Relaxed structures: Fm-3m Xe(111) on Fd-3m Si(111)

7 cells of Xe(111) on 9 of Si(111), with [3-1-2] along [10-1]; the film is strained by +0.6% and +0.6% in the plane and −0.1% along its normal. The learned potential PET-MAD placed the film on the substrate, for up to three pairs of terminations. DFT then relaxed up to 6 Å on each side of the interface, with the rest of the substrate held and the rest of the film rigid, and the same atoms of each slab alone.

The interface (H9Si144Xe42), relaxed in r2SCAN+rVV10:
195
Lattice="11.5209 0 0 -5.7604 9.9774 0 0 0 60.48" pbc="T T F"
H 0.012 0.006 7.328
H 3.852 0.006 7.328
H 7.692 0.006 7.328
H -1.909 3.332 7.328
H 1.932 3.332 7.328
H 5.772 3.332 7.328
H -3.829 6.657 7.328
H 0.012 6.657 7.328
H 3.852 6.657 7.328
Si 0.009 0.004 8.822
Si 3.849 0.004 8.822
Si 7.689 0.004 8.822
Si -1.911 3.33 8.822
Si 1.929 3.33 8.822
Si 5.769 3.33 8.822
Si -3.832 6.656 8.822
Si 0.009 6.656 8.822
Si 3.849 6.656 8.822
Si 1.928 1.111 9.578
Si 5.768 1.111 9.578
Si 9.608 1.111 9.578
Si 0.008 4.437 9.578
Si 3.848 4.437 9.578
Si 7.688 4.437 9.578
Si -1.912 7.763 9.578
Si 1.928 7.763 9.578
Si 5.768 7.763 9.578
Si 1.929 1.112 11.927
Si 5.77 1.112 11.927
Si 9.61 1.112 11.927
Si 0.009 4.438 11.927
Si 3.85 4.438 11.927
Si 7.69 4.438 11.927
Si -1.911 7.764 11.927
Si 1.929 7.764 11.927
Si 5.77 7.764 11.927
Si 0.01 2.22 12.707
Si 3.85 2.22 12.707
Si 7.69 2.22 12.707
Si -1.91 5.546 12.707
Si 1.93 5.546 12.707
Si 5.77 5.546 12.707
Si -3.831 8.872 12.707
Si 0.01 8.872 12.707
Si 3.85 8.872 12.707
Si 0 2.217 15.054
Si 3.84 2.217 15.054
Si 7.681 2.217 15.054
Si -1.92 5.543 15.054
Si 1.92 5.543 15.054
Si 5.76 5.543 15.054
Si -3.84 8.869 15.054
Si 0 8.869 15.054
Si 3.84 8.869 15.054
Si 0 0 15.838
Si 3.84 0 15.838
Si 7.681 0 15.838
Si -1.92 3.326 15.838
Si 1.92 3.326 15.838
Si 5.76 3.326 15.838
Si -3.84 6.652 15.838
Si 0 6.652 15.838
Si 3.84 6.652 15.838
Si 0 0 18.189
Si 3.84 0 18.189
Si 7.681 0 18.189
Si -1.92 3.326 18.189
Si 1.92 3.326 18.189
Si 5.76 3.326 18.189
Si -3.84 6.652 18.189
Si 0 6.652 18.189
Si 3.84 6.652 18.189
Si 1.92 1.109 18.973
Si 5.76 1.109 18.973
Si 9.601 1.109 18.973
Si 0 4.434 18.973
Si 3.84 4.434 18.973
Si 7.681 4.434 18.973
Si -1.92 7.76 18.973
Si 1.92 7.76 18.973
Si 5.76 7.76 18.973
Si 1.92 1.109 21.325
Si 5.76 1.109 21.325
Si 9.601 1.109 21.325
Si 0 4.434 21.325
Si 3.84 4.434 21.325
Si 7.681 4.434 21.325
Si -1.92 7.76 21.325
Si 1.92 7.76 21.325
Si 5.76 7.76 21.325
Si 0 2.217 22.109
Si 3.84 2.217 22.109
Si 7.681 2.217 22.109
Si -1.92 5.543 22.109
Si 1.92 5.543 22.109
Si 5.76 5.543 22.109
Si -3.84 8.869 22.109
Si 0 8.869 22.109
Si 3.84 8.869 22.109
Si 0 2.217 24.46
Si 3.84 2.217 24.46
Si 7.681 2.217 24.46
Si -1.92 5.543 24.46
Si 1.92 5.543 24.46
Si 5.76 5.543 24.46
Si -3.84 8.869 24.46
Si 0 8.869 24.46
Si 3.84 8.869 24.46
Si 0 0 25.244
Si 3.84 0 25.244
Si 7.681 0 25.244
Si -1.92 3.326 25.244
Si 1.92 3.326 25.244
Si 5.76 3.326 25.244
Si -3.84 6.652 25.244
Si 0 6.652 25.244
Si 3.84 6.652 25.244
Si 0.021 0.017 27.619
Si -1.902 3.332 27.601
Si 1.892 3.327 27.607
Si 5.731 3.319 27.591
Si -3.84 6.666 27.595
Si -0.001 6.656 27.608
Si 3.829 6.673 27.598
Si -1.929 9.962 27.609
Si 1.931 9.969 27.599
Si 7.664 4.429 28.311
Si 1.95 1.13 28.439
Si 5.763 1.103 28.361
Si 9.596 1.112 28.393
Si 3.819 4.447 28.357
Si -0.015 4.459 28.433
Si -1.921 7.742 28.415
Si 1.917 7.768 28.42
Si 5.751 7.76 28.389
Si 5.707 0.965 30.749
Si 3.656 4.517 30.74
Si 7.678 4.455 30.709
Si 1.785 1.067 30.835
Si 9.714 1.165 30.79
Si 0.102 4.386 30.822
Si 1.767 7.716 30.789
Si -1.937 7.891 30.796
Si 5.822 7.866 30.788
Si 3.773 2.218 31.005
Si 7.652 2.175 31.015
Si -1.854 5.598 31.034
Si 5.688 5.578 31.013
Si 3.752 8.861 31.071
Si -0.001 2.251 31.821
Si 1.868 5.591 31.81
Si -3.837 8.889 31.764
Si -0.039 8.853 31.804
Xe 4.051 1.26 34.712
Xe 8.322 2.624 34.708
Xe 5.089 5.509 34.703
Xe -2.24 6.862 34.849
Xe 1.903 8.31 35.107
Xe 5.783 9.76 35.1
Xe 0.91 4.08 35.3
Xe 5.8 3.11 38.359
Xe 9.12 0.331 38.532
Xe -1.628 4.551 38.537
Xe 6.649 7.356 38.468
Xe -0.737 8.815 38.451
Xe 1.736 1.654 38.561
Xe 2.612 5.995 38.569
Xe 6.645 0.752 42.039
Xe -0.761 2.177 42.039
Xe 3.354 3.602 42.039
Xe 7.468 5.028 42.039
Xe 0.062 6.453 42.039
Xe 4.177 7.878 42.039
Xe -3.23 9.304 42.039
Xe 4.177 1.227 45.57
Xe 8.291 2.652 45.57
Xe 0.885 4.077 45.57
Xe 5 5.503 45.57
Xe -2.407 6.928 45.57
Xe 1.708 8.353 45.57
Xe 5.822 9.779 45.57
Xe 9.105 0.262 49.17
Xe 1.698 1.687 49.17
Xe 5.813 3.113 49.17
Xe -1.593 4.538 49.17
Xe 2.521 5.963 49.17
Xe 6.636 7.389 49.17
Xe -0.77 8.814 49.17
Xe 6.652 0.732 52.781
Xe -0.754 2.157 52.781
Xe 3.361 3.583 52.781
Xe 7.475 5.008 52.781
Xe 0.069 6.433 52.781
Xe 4.184 7.859 52.781
Xe -3.223 9.284 52.781

The strained slab of Fm-3m Xe(111) alone (Xe42), relaxed in r2SCAN+rVV10:
42
Lattice="11.5209 0 0 -5.7604 9.9774 0 0 0 32" pbc="T T F"
Xe 4.148 1.254 7.036
Xe 8.27 2.679 7.048
Xe 0.86 4.106 7.043
Xe 4.968 5.525 7.038
Xe -2.44 6.952 7.049
Xe 1.677 8.382 7.044
Xe 5.798 9.806 7.041
Xe 9.091 0.313 10.631
Xe 1.688 1.732 10.64
Xe 5.801 3.161 10.636
Xe -1.598 4.586 10.639
Xe 2.512 6.016 10.636
Xe 6.624 7.437 10.637
Xe -0.783 8.86 10.635
Xe 6.644 0.79 14.223
Xe -0.762 2.215 14.223
Xe 3.352 3.641 14.223
Xe 7.467 5.066 14.223
Xe 0.06 6.491 14.223
Xe 4.175 7.917 14.223
Xe -3.231 9.342 14.223
Xe 4.175 1.265 17.754
Xe 8.29 2.69 17.754
Xe 0.883 4.116 17.754
Xe 4.998 5.541 17.754
Xe -2.408 6.966 17.754
Xe 1.706 8.392 17.754
Xe 5.821 9.817 17.754
Xe 9.103 0.3 21.353
Xe 1.697 1.726 21.353
Xe 5.811 3.151 21.353
Xe -1.595 4.576 21.353
Xe 2.52 6.002 21.353
Xe 6.634 7.427 21.353
Xe -0.772 8.852 21.353
Xe 6.651 0.77 24.964
Xe -0.756 2.195 24.964
Xe 3.359 3.621 24.964
Xe 7.474 5.046 24.964
Xe 0.067 6.471 24.964
Xe 4.182 7.897 24.964
Xe -3.224 9.322 24.964
